Relaxed crystal structures

Ti2TaO6 (C2/m), relaxed in r2SCAN+U:
{"group": "C2/m", "cell": {"a": 5.006, "b": 8.608, "c": 4.472, "beta": 91.35}, "sites": [["Ti", "4g", 0, 0.3413, 0], ["Ta", "2c", 0, 0, 0.5], ["O", "4i", 0.327, 0, 0.2528], ["O", "8j", 0.165, 0.1639, 0.7612]]}

TiV2O4 (Ama2), relaxed in r2SCAN+U:
{"group": "Ama2", "cell": {"a": 6.043, "b": 16.786, "c": 6.036}, "sites": [["Ti", "4a", 0, 0, 0.28], ["Ti", "4b", 0.25, 0.8834, 0.9626], ["V", "4b", 0.25, 0.3752, -0.0081], ["V", "4b", 0.25, 0.1191, -0.0269], ["V", "8c", 0.0083, 0.245, 0.2596], ["O", "4b", 0.25, -0.0035, 0.0373], ["O", "4b", 0.25, 0.9979, 0.4686], ["O", "8c", 0.9863, 0.117, 0.2259], ["O", "8c", 0.9771, 0.1295, 0.7555], ["O", "4b", 0.25, 0.2478, 0.001], ["O", "4b", 0.25, 0.2655, 0.517]]}

Mn3TiO6 (P31m), relaxed in r2SCAN+U:
{"group": "P31m", "cell": {"a": 5.769, "c": 11.103}, "sites": [["Mn", "1a", 0, 0, 0.015], ["Ti", "2b", "1/3", "2/3", 0.973], ["Ti", "1a", 0, 0, 0.5105], ["Mn", "2b", "1/3", "2/3", 0.4761], ["Mn", "3c", 0.3322, 0, 0.2428], ["Mn", "3c", 0.6712, 0, 0.7434], ["O", "3c", 0.4016, 0, 0.0714], ["O", "3c", 0.6839, 0, 0.9163], ["O", "3c", 0.2769, 0, 0.409], ["O", "3c", 0.6572, 0, 0.5789], ["O", "1a", 0, 0, 0.201], ["O", "1a", 0, 0, 0.7169], ["O", "2b", "1/3", "2/3", 0.2654], ["O", "2b", "1/3", "2/3", 0.7817]]}

Mn7Ti4O18 (P3), relaxed in r2SCAN+U:
{"group": "P3", "cell": {"a": 5.692, "c": 11.256}, "sites": [["Mn", "1a", 0, 0, 0.012], ["Ti", "1b", "1/3", "2/3", 1.0517], ["Ti", "1c", "2/3", "1/3", 0.9881], ["Ti", "1a", 0, 0, 0.5298], ["Ti", "1c", "2/3", "1/3", 0.5003], ["Mn", "3d", 0.3335, 0.0147, 0.2662], ["Mn", "3d", 0.6596, -0.0106, 0.7705], ["O", "3d", 0.3806, 1.0318, 0.0972], ["O", "3d", 0.6158, 0.9621, 0.9409], ["O", "3d", 0.3126, 0.0367, 0.431], ["O", "3d", 0.7549, 0.0966, 0.6123], ["O", "1a", 0, 0, 0.2353], ["O", "1a", 0, 0, 0.8006], ["O", "1b", "1/3", "2/3", 0.237], ["O", "1b", "1/3", "2/3", 0.7367], ["O", "1c", "2/3", "1/3", 0.2932], ["O", "1c", "2/3", "1/3", 0.8126]]}

Fe3TiO6 (Cm), relaxed in r2SCAN+U:
{"group": "Cm", "cell": {"a": 5.595, "b": 9.606, "c": 12.153, "beta": 90.29}, "sites": [["Fe", "2a", 0, 0, 0], ["Fe", "2a", 0.3303, 0, 0.2519], ["Fe", "2a", 0.6627, 0, 0.7389], ["Fe", "4b", 0.1607, 0.1652, 0.7478], ["Fe", "4b", 0.3356, 0.3339, 0.2591], ["Fe", "4b", 0.4986, 0.1679, 0.5002], ["Ti", "2a", 0.0127, 0, 0.5014], ["Ti", "4b", 0.0061, 0.3344, 0.0007], ["O", "2a", 0.0006, 0, 0.2276], ["O", "2a", 0.2959, 0, 0.4131], ["O", "2a", 0.3644, 0, 0.0794], ["O", "2a", 0.6292, 0, 0.9215], ["O", "2a", 0.6829, 0, 0.5782], ["O", "2a", 0.9865, 0, 0.7729], ["O", "4b", 0.0014, 0.335, 0.2486], ["O", "4b", 0.1493, 0.15, 0.5884], ["O", "4b", 0.1787, 0.1798, 0.9208], ["O", "4b", 0.3163, 0.32, 0.0783], ["O", "4b", 0.3528, 0.3407, 0.4169], ["O", "4b", 0.4966, 0.165, 0.7505]]}
